Relaxed crystal structures

Li4MgHg3 (Immm), relaxed in r2SCAN:
{"group": "Immm", "cell": {"a": 3.687, "b": 4.485, "c": 17.709}, "sites": [["Li", "4i", 0, 0, 0.2536], ["Li", "4j", 0.5, 0, 0.3808], ["Mg", "2a", 0, 0, 0], ["Hg", "2c", 0.5, 0.5, 0], ["Hg", "4j", 0.5, 0, 0.1395]]}

Sc3MgAu4 (R-3m), relaxed in r2SCAN:
{"group": "R-3m", "cell": {"a": 4.747, "c": 23.339}, "sites": [["Sc", "3a", 0, 0, 0], ["Sc", "6c", 0, 0, 0.2465], ["Mg", "3b", 0, 0, 0.5], ["Au", "6c", 0, 0, 0.1223], ["Au", "6c", 0, 0, 0.3711]]}
